Relaxed surfaces of In2Ge2O7 (Fd-3m)

Miller indices refer to the conventional cell with roughly a = 9.7 Å. A slab's termination, or an adsorbate's site, needn't be the most stable one. Unless it was free, the lattice is the bulk crystal's, which may come from another functional.

A (110) slab (12 Ge, 12 In and 42 O atoms), relaxed in r2SCAN:
66
Lattice="6.8859 0 0 0 9.7382 0 0 0 25.3075" pbc="T T F"
O 0.213 8.483 7.234
O 3.23 8.483 7.234
In 5.164 7.18 7.572
O 0.359 6.054 7.747
O 3.084 6.054 7.747
Ge 1.721 7.407 7.658
O 5.164 5.319 8.801
In 3.458 0.012 9.102
In 6.871 0.012 9.102
O 5.164 1.397 9.058
O 1.721 1.128 9.164
O 1.721 4.184 9.18
Ge 0.075 4.99 9.229
Ge 3.368 4.99 9.229
O 1.721 8.04 9.319
O 5.164 8.408 9.266
O 3.778 3.587 10.359
O 6.551 3.587 10.359
O 0.24 6.113 10.642
O 3.203 6.113 10.642
Ge 5.164 2.361 10.692
In 1.721 2.434 10.781
Ge 1.721 7.363 11.014
In 5.164 7.524 11.087
O 3.75 1.301 11.254
O 6.578 1.301 11.254
O 0.317 8.555 11.311
O 3.126 8.555 11.311
Ge 0.029 0.119 12.654
Ge 3.414 0.119 12.654
O 1.721 0.833 12.654
O 5.164 3.37 12.654
O 1.721 3.644 12.654
In 3.5 4.806 12.654
In 6.829 4.806 12.654
O 5.164 6.159 12.654
O 1.721 6.504 12.654
O 5.164 9.123 12.654
O 0.317 8.555 13.996
O 3.126 8.555 13.996
O 3.75 1.301 14.053
O 6.578 1.301 14.053
In 5.164 7.524 14.22
Ge 1.721 7.363 14.293
In 1.721 2.434 14.526
Ge 5.164 2.361 14.615
O 0.24 6.113 14.665
O 3.203 6.113 14.665
O 3.778 3.587 14.948
O 6.551 3.587 14.948
O 1.721 8.04 15.988
O 5.164 8.408 16.041
O 1.721 1.128 16.144
O 1.721 4.184 16.127
Ge 0.075 4.99 16.079
Ge 3.368 4.99 16.079
In 3.458 0.012 16.205
In 6.871 0.012 16.205
O 5.164 1.397 16.249
O 5.164 5.319 16.507
O 0.359 6.054 17.56
O 3.084 6.054 17.56
Ge 1.721 7.407 17.649
In 5.164 7.18 17.735
O 0.213 8.483 18.074
O 3.23 8.483 18.074
